Relaxed structures from a DFT study of Zn(C2H5) adsorbed on W(110)

They can include metastable forms and reference structures, such as a clean host or a free molecule. Learned potentials proposed many of the starting structures, and made any amorphous part.

A slab (C2H5W64Zn), relaxed in rev-vdW-DF2 with the first 32 atoms held:
72
Lattice="10.9878 0 0 -3.6626 10.3594 0 0 0 25" pbc="T T F"
W 0 0 6
W 2.747 0 6
W 5.494 0 6
W 8.241 0 6
W -0.916 2.59 6
W 1.831 2.59 6
W 4.578 2.59 6
W 7.325 2.59 6
W -1.831 5.18 6
W 0.916 5.18 6
W 3.663 5.18 6
W 6.41 5.18 6
W -2.747 7.769 6
W 0 7.769 6
W 2.747 7.769 6
W 5.494 7.769 6
W 0.916 1.295 8.243
W 3.663 1.295 8.243
W 6.41 1.295 8.243
W 9.156 1.295 8.243
W 0 3.885 8.243
W 2.747 3.885 8.243
W 5.494 3.885 8.243
W 8.241 3.885 8.243
W -0.916 6.475 8.243
W 1.831 6.475 8.243
W 4.578 6.475 8.243
W 7.325 6.475 8.243
W -1.831 9.064 8.243
W 0.916 9.064 8.243
W 3.663 9.064 8.243
W 6.41 9.064 8.243
W 0.004 0.002 10.481
W 2.75 -0.001 10.489
W 8.239 0.005 10.486
W -0.916 2.592 10.49
W 1.831 2.59 10.489
W 4.58 2.587 10.489
W 7.325 2.59 10.491
W 0.913 5.179 10.49
W 3.662 5.175 10.48
W 6.411 5.178 10.489
W 9.154 5.181 10.492
W -2.744 7.768 10.488
W 0 7.769 10.491
W 2.741 7.769 10.486
W 5.493 7.77 10.49
W 1.834 10.357 10.491
W 0.914 1.288 12.65
W 3.661 1.296 12.659
W 6.408 1.288 12.659
W 9.146 1.297 12.658
W 0.001 3.884 12.658
W 2.753 3.889 12.65
W 5.498 3.883 12.66
W 8.242 3.885 12.659
W -0.916 6.473 12.659
W 1.826 6.483 12.658
W 4.57 6.454 12.659
W 7.32 6.479 12.669
W -1.828 9.061 12.66
W 0.921 9.068 12.66
W 3.674 9.056 12.684
W 6.427 9.079 12.659
Zn 5.173 7.995 14.855
H 6.749 5.839 16.451
H 7.751 7.301 16.454
C 5.615 7.69 16.757
C 6.868 6.831 16.916
H 4.732 7.216 17.215
H 5.738 8.683 17.217
H 7.11 6.663 17.98

A slab (C2H5W64Zn), relaxed in rev-vdW-DF2 with the first 32 atoms held:
72
Lattice="10.9878 0 0 -3.6626 10.3594 0 0 0 25" pbc="T T F"
W 0 0 6
W 2.747 0 6
W 5.494 0 6
W 8.241 0 6
W -0.916 2.59 6
W 1.831 2.59 6
W 4.578 2.59 6
W 7.325 2.59 6
W -1.831 5.18 6
W 0.916 5.18 6
W 3.663 5.18 6
W 6.41 5.18 6
W -2.747 7.769 6
W 0 7.769 6
W 2.747 7.769 6
W 5.494 7.769 6
W 0.916 1.295 8.243
W 3.663 1.295 8.243
W 6.41 1.295 8.243
W 9.156 1.295 8.243
W 0 3.885 8.243
W 2.747 3.885 8.243
W 5.494 3.885 8.243
W 8.241 3.885 8.243
W -0.916 6.475 8.243
W 1.831 6.475 8.243
W 4.578 6.475 8.243
W 7.325 6.475 8.243
W -1.831 9.064 8.243
W 0.916 9.064 8.243
W 3.663 9.064 8.243
W 6.41 9.064 8.243
W 2.747 0.001 10.491
W 5.494 0.002 10.49
W 8.241 0 10.489
W 1.833 2.588 10.489
W 4.576 2.592 10.492
W 7.323 2.589 10.489
W 10.072 2.585 10.481
W 0.915 5.18 10.49
W 3.665 5.179 10.488
W 6.409 5.18 10.491
W 9.151 5.179 10.486
W -2.744 7.768 10.491
W -0.001 7.775 10.485
W 2.751 7.772 10.48
W 5.497 7.769 10.489
W -3.661 10.357 10.489
W 0.92 1.294 12.66
W 3.664 1.296 12.659
W 6.411 1.294 12.658
W 9.162 1.299 12.65
W -0.007 3.865 12.661
W 2.742 3.889 12.669
W 5.494 3.884 12.659
W 8.235 3.894 12.658
W -0.904 6.466 12.684
W 1.849 6.489 12.658
W 4.581 6.471 12.66
W 7.331 6.478 12.66
W -1.832 9.058 12.659
W 0.905 9.067 12.657
W 3.661 9.058 12.65
W 6.408 9.066 12.659
Zn 0.594 5.41 14.855
H 2.518 3.529 16.397
H 3.242 5.144 16.482
C 1.067 5.133 16.754
C 2.451 4.505 16.905
H 0.279 4.495 17.183
H 1.007 6.116 17.247
H 2.703 4.334 17.966

A slab (C2H5W64Zn), relaxed in rev-vdW-DF2 with the first 32 atoms held:
72
Lattice="10.9878 0 0 -3.6626 10.3594 0 0 0 25" pbc="T T F"
W 0 0 6
W 2.747 0 6
W 5.494 0 6
W 8.241 0 6
W -0.916 2.59 6
W 1.831 2.59 6
W 4.578 2.59 6
W 7.325 2.59 6
W -1.831 5.18 6
W 0.916 5.18 6
W 3.663 5.18 6
W 6.41 5.18 6
W -2.747 7.769 6
W 0 7.769 6
W 2.747 7.769 6
W 5.494 7.769 6
W 0.916 1.295 8.243
W 3.663 1.295 8.243
W 6.41 1.295 8.243
W 9.156 1.295 8.243
W 0 3.885 8.243
W 2.747 3.885 8.243
W 5.494 3.885 8.243
W 8.241 3.885 8.243
W -0.916 6.475 8.243
W 1.831 6.475 8.243
W 4.578 6.475 8.243
W 7.325 6.475 8.243
W -1.831 9.064 8.243
W 0.916 9.064 8.243
W 3.663 9.064 8.243
W 6.41 9.064 8.243
W 2.747 0 10.491
W 5.494 0.002 10.489
W 8.241 0 10.489
W 1.833 2.588 10.488
W 4.576 2.592 10.492
W 7.323 2.589 10.489
W 10.071 2.585 10.48
W 0.915 5.18 10.49
W 3.665 5.179 10.489
W 6.409 5.18 10.491
W 9.151 5.179 10.486
W -2.744 7.768 10.491
W -0.001 7.775 10.486
W 2.751 7.771 10.481
W 5.497 7.769 10.489
W -3.661 10.357 10.489
W 0.92 1.293 12.66
W 3.664 1.295 12.659
W 6.411 1.294 12.658
W 9.162 1.299 12.65
W -0.008 3.864 12.659
W 2.741 3.889 12.669
W 5.494 3.883 12.659
W 8.235 3.894 12.657
W -0.904 6.467 12.684
W 1.848 6.489 12.66
W 4.581 6.471 12.66
W 7.331 6.478 12.659
W -1.832 9.058 12.66
W 0.905 9.067 12.658
W 3.661 9.057 12.65
W 6.408 9.065 12.659
Zn 0.593 5.405 14.855
H 3.102 4.462 16.427
H 1.959 3.108 16.455
C 1.021 5.066 16.756
C 2.184 4.087 16.907
H 0.101 4.686 17.226
H 1.248 6.045 17.207
H 2.424 3.908 17.969

A slab (C2H5W64Zn), relaxed in rev-vdW-DF2 with the first 32 atoms held:
72
Lattice="10.9878 0 0 -3.6626 10.3594 0 0 0 25" pbc="T T F"
W 0 0 6
W 2.747 0 6
W 5.494 0 6
W 8.241 0 6
W -0.916 2.59 6
W 1.831 2.59 6
W 4.578 2.59 6
W 7.325 2.59 6
W -1.831 5.18 6
W 0.916 5.18 6
W 3.663 5.18 6
W 6.41 5.18 6
W -2.747 7.769 6
W 0 7.769 6
W 2.747 7.769 6
W 5.494 7.769 6
W 0.916 1.295 8.243
W 3.663 1.295 8.243
W 6.41 1.295 8.243
W 9.156 1.295 8.243
W 0 3.885 8.243
W 2.747 3.885 8.243
W 5.494 3.885 8.243
W 8.241 3.885 8.243
W -0.916 6.475 8.243
W 1.831 6.475 8.243
W 4.578 6.475 8.243
W 7.325 6.475 8.243
W -1.831 9.064 8.243
W 0.916 9.064 8.243
W 3.663 9.064 8.243
W 6.41 9.064 8.243
W 5.491 0.002 10.491
W 8.238 0.001 10.489
W 1.832 2.589 10.489
W 4.584 2.59 10.486
W 7.326 2.59 10.491
W 10.069 2.591 10.488
W -1.829 5.178 10.492
W 0.914 5.182 10.489
W 3.663 5.184 10.481
W 6.412 5.18 10.49
W -2.747 7.767 10.489
W 0 7.769 10.491
W 2.745 7.772 10.489
W 5.494 7.769 10.489
W -0.914 10.354 10.486
W 7.321 10.357 10.48
W 0.898 1.28 12.659
W 3.651 1.303 12.685
W 6.404 1.292 12.66
W 9.153 1.298 12.659
W 0.005 3.881 12.669
W 2.755 3.905 12.659
W 5.5 3.876 12.658
W 8.241 3.886 12.659
W -0.917 6.474 12.659
W 1.827 6.476 12.66
W 4.572 6.471 12.65
W 7.324 6.475 12.658
W -1.821 9.062 12.657
W 0.917 9.071 12.66
W 3.664 9.063 12.659
W 6.411 9.071 12.65
Zn 2.146 2.364 14.853
H -0.437 3.166 16.382
H 0.63 4.58 16.422
C 1.668 2.677 16.746
C 0.451 3.592 16.874
H 1.486 1.688 17.195
H 2.558 3.107 17.233
H 0.185 3.763 17.932

A slab (C2H5W64Zn), relaxed in rev-vdW-DF2 with the first 32 atoms held:
72
Lattice="10.9878 0 0 -3.6626 10.3594 0 0 0 25" pbc="T T F"
W 0 0 6
W 2.747 0 6
W 5.494 0 6
W 8.241 0 6
W -0.916 2.59 6
W 1.831 2.59 6
W 4.578 2.59 6
W 7.325 2.59 6
W -1.831 5.18 6
W 0.916 5.18 6
W 3.663 5.18 6
W 6.41 5.18 6
W -2.747 7.769 6
W 0 7.769 6
W 2.747 7.769 6
W 5.494 7.769 6
W 0.916 1.295 8.243
W 3.663 1.295 8.243
W 6.41 1.295 8.243
W 9.156 1.295 8.243
W 0 3.885 8.243
W 2.747 3.885 8.243
W 5.494 3.885 8.243
W 8.241 3.885 8.243
W -0.916 6.475 8.243
W 1.831 6.475 8.243
W 4.578 6.475 8.243
W 7.325 6.475 8.243
W -1.831 9.064 8.243
W 0.916 9.064 8.243
W 3.663 9.064 8.243
W 6.41 9.064 8.243
W 2.744 0.002 10.492
W 5.492 -0.001 10.489
W -0.917 2.591 10.489
W 1.834 2.589 10.488
W 4.578 2.59 10.491
W 7.319 2.589 10.486
W -1.833 5.185 10.486
W 0.92 5.182 10.48
W 3.665 5.179 10.489
W 6.412 5.178 10.491
W -2.747 7.77 10.491
W 0 7.772 10.489
W 2.747 7.77 10.489
W 5.495 7.767 10.489
W -3.661 10.357 10.488
W 4.578 10.355 10.48
W 0.91 1.299 12.669
W 3.663 1.294 12.659
W 6.404 1.304 12.658
W 9.148 1.274 12.659
W 0.017 3.899 12.659
W 2.75 3.881 12.66
W 5.5 3.888 12.66
W 8.253 3.876 12.685
W -0.926 6.477 12.658
W 1.829 6.468 12.65
W 4.577 6.476 12.659
W 7.324 6.468 12.66
W -1.83 9.065 12.659
W 0.917 9.064 12.658
W 3.668 9.068 12.65
W 6.414 9.063 12.66
Zn 9.756 2.812 14.854
H 0.335 0.617 16.401
H 1.354 2.067 16.414
C -0.773 2.476 16.748
C 0.472 1.6 16.879
H 9.332 2.006 17.209
H -0.633 3.461 17.22
H 0.724 1.414 17.938
